Relaxed surfaces of UPt8 (I4/mmm)

Miller indices refer to the conventional cell with roughly a = 8.4 Å, c = 4.1 Å. A slab's termination, or an adsorbate's site, needn't be the most stable one. Unless it was free, the lattice is the bulk crystal's, which may come from another functional.

A (110) slab (24 Pt and 3 U atoms), relaxed in r2SCAN:
27
Lattice="4.1283 0 0 2.0642 5.954 0 0 0 31.2628" pbc="T T F"
Pt 2.064 0 7.706
Pt 4.128 2.004 7.816
Pt 2.064 3.95 7.816
U 0 0 9.615
Pt 2.064 1.966 9.735
Pt 4.128 3.988 9.735
Pt 2.064 0 11.641
Pt 4.128 1.956 11.664
Pt 2.064 3.998 11.664
Pt 0 0 13.671
Pt 2.064 1.961 13.664
Pt 4.128 3.993 13.664
U 2.064 0 15.631
Pt 4.128 1.968 15.631
Pt 2.064 3.986 15.631
Pt 0 0 17.592
Pt 2.064 1.961 17.599
Pt 4.128 3.993 17.599
Pt 2.064 0 19.622
Pt 4.128 1.956 19.599
Pt 2.064 3.998 19.599
Pt 2.064 1.966 21.528
Pt 4.128 3.988 21.528
U 0 0 21.648
Pt 4.128 2.004 23.447
Pt 2.064 3.95 23.447
Pt 2.064 0 23.557

A (301) slab (40 Pt and 5 U atoms), relaxed in r2SCAN:
45
Lattice="8.4202 0 0 4.2101 7.4881 0 0 0 24.7448" pbc="T T F"
U 4.21 0.611 7.624
Pt 2.82 3.118 7.649
Pt 5.601 3.118 7.649
Pt 4.21 5.615 7.719
Pt 1.451 0.675 7.835
Pt 6.969 0.675 7.835
Pt 7.024 5.715 7.772
Pt 9.817 5.715 7.772
Pt 8.42 3.215 7.864
U 4.21 4.069 9.943
Pt 2.838 1.602 10.038
Pt 5.582 1.602 10.038
Pt 8.42 1.621 10.135
Pt 6.979 4.093 10.103
Pt 9.861 4.093 10.103
Pt 5.609 6.561 10.099
Pt 8.42 6.617 10.062
Pt 11.231 6.561 10.099
Pt 4.21 2.498 12.302
Pt 2.825 4.991 12.339
Pt 5.595 4.991 12.339
U 0 0 12.372
Pt 2.795 0 12.372
Pt 5.625 0 12.372
Pt 7.035 2.497 12.405
Pt 9.805 2.497 12.405
Pt 8.42 4.99 12.443
Pt 1.399 0.927 14.645
Pt 7.021 0.927 14.645
Pt 2.769 3.396 14.642
Pt 5.651 3.396 14.642
Pt 4.21 5.867 14.61
Pt 4.21 0.871 14.683
Pt 7.048 5.886 14.707
Pt 9.792 5.886 14.707
U 8.42 3.419 14.802
Pt 4.21 4.273 16.881
Pt 5.661 6.813 16.91
Pt 11.179 6.813 16.91
Pt 2.814 1.774 16.973
Pt 5.606 1.774 16.973
Pt 8.42 1.873 17.025
Pt 7.03 4.37 17.096
Pt 9.811 4.37 17.096
U 8.42 6.877 17.12

A (411) slab (48 Pt and 6 U atoms), relaxed in r2SCAN:
54
Lattice="8.5905 0 0 1.1507 9.3069 0 0 0 25.7821" pbc="T T F"
Pt 7.128 1.946 7.725
Pt 4.287 1.894 7.82
Pt 1.364 1.927 7.88
U 1.183 9.018 8.268
Pt 6.928 8.94 8.351
Pt 4.016 8.997 8.451
Pt 2.596 6.785 9.016
Pt 5.44 6.78 9.126
Pt 8.448 6.809 9.102
Pt 4.107 4.395 9.221
Pt 1.251 4.432 9.34
Pt 6.933 4.492 9.524
U 5.612 2.114 10.062
Pt 8.42 2.186 10.136
Pt 2.747 2.106 10.173
Pt 2.466 9.105 10.797
Pt 8.262 9.117 10.779
Pt 5.428 9.125 10.856
Pt 3.998 6.745 11.488
Pt 6.878 6.749 11.516
Pt 1.142 6.778 11.524
U 2.64 4.439 11.747
Pt 5.457 4.381 11.883
Pt 8.388 4.427 11.931
Pt 1.27 2.041 12.528
Pt 6.983 2.017 12.505
Pt 4.112 2.06 12.523
Pt 6.78 8.936 13.259
Pt 3.909 8.979 13.277
Pt 9.622 8.955 13.254
Pt 2.504 6.569 13.851
Pt 5.435 6.614 13.899
U 8.252 6.557 14.035
Pt 1.16 4.217 14.258
Pt 4.014 4.247 14.266
Pt 6.894 4.251 14.294
Pt 5.464 1.871 14.926
Pt 2.629 1.879 15.003
Pt 8.426 1.891 14.985
Pt 2.472 8.809 15.646
Pt 8.145 8.89 15.609
U 5.28 8.882 15.721
Pt 3.959 6.504 16.258
Pt 1.051 6.564 16.443
Pt 6.785 6.601 16.561
Pt 2.444 4.187 16.68
Pt 5.452 4.216 16.656
Pt 8.296 4.211 16.766
Pt 6.876 1.999 17.331
Pt 3.964 2.056 17.431
U 1.119 1.978 17.514
Pt 9.528 9.069 17.902
Pt 6.605 9.102 17.962
Pt 3.764 9.05 18.057

A (211) slab (32 Pt and 4 U atoms), relaxed in r2SCAN:
36
Lattice="6.3016 0 0 -2.0284 8.3476 0 0 0 25.6533" pbc="T T F"
Pt 1.555 4.713 7.884
Pt 0.896 7.524 7.974
Pt 2.191 1.951 8.097
Pt 0.362 0.014 8.43
U -0.813 5.602 8.519
Pt -0.221 2.9 8.732
Pt 3.016 6.452 9.424
Pt 3.693 3.794 9.521
Pt 4.357 1.016 9.555
Pt 1.138 4.693 10.604
Pt 0.512 7.437 10.583
Pt 1.872 1.953 10.702
U 0.023 0.042 11.233
Pt 4.888 5.598 11.352
Pt 5.588 2.807 11.537
Pt 2.465 6.478 12.342
Pt 3.813 0.908 12.354
Pt 3.115 3.734 12.465
Pt -0.194 7.347 13.188
Pt 1.137 1.826 13.299
Pt 0.456 4.604 13.311
Pt 3.634 8.274 14.116
Pt 4.334 5.484 14.301
U 4.927 2.692 14.42
Pt 3.078 0.781 14.951
Pt 1.783 6.388 15.049
Pt 2.409 3.645 15.07
Pt 0.593 1.718 16.098
Pt -0.772 7.287 16.132
Pt -0.095 4.629 16.229
Pt 3.142 8.181 16.921
U 3.734 5.48 17.135
Pt 4.587 2.72 17.224
Pt 2.759 0.783 17.556
Pt 2.025 3.558 17.679
Pt 1.365 6.368 17.77
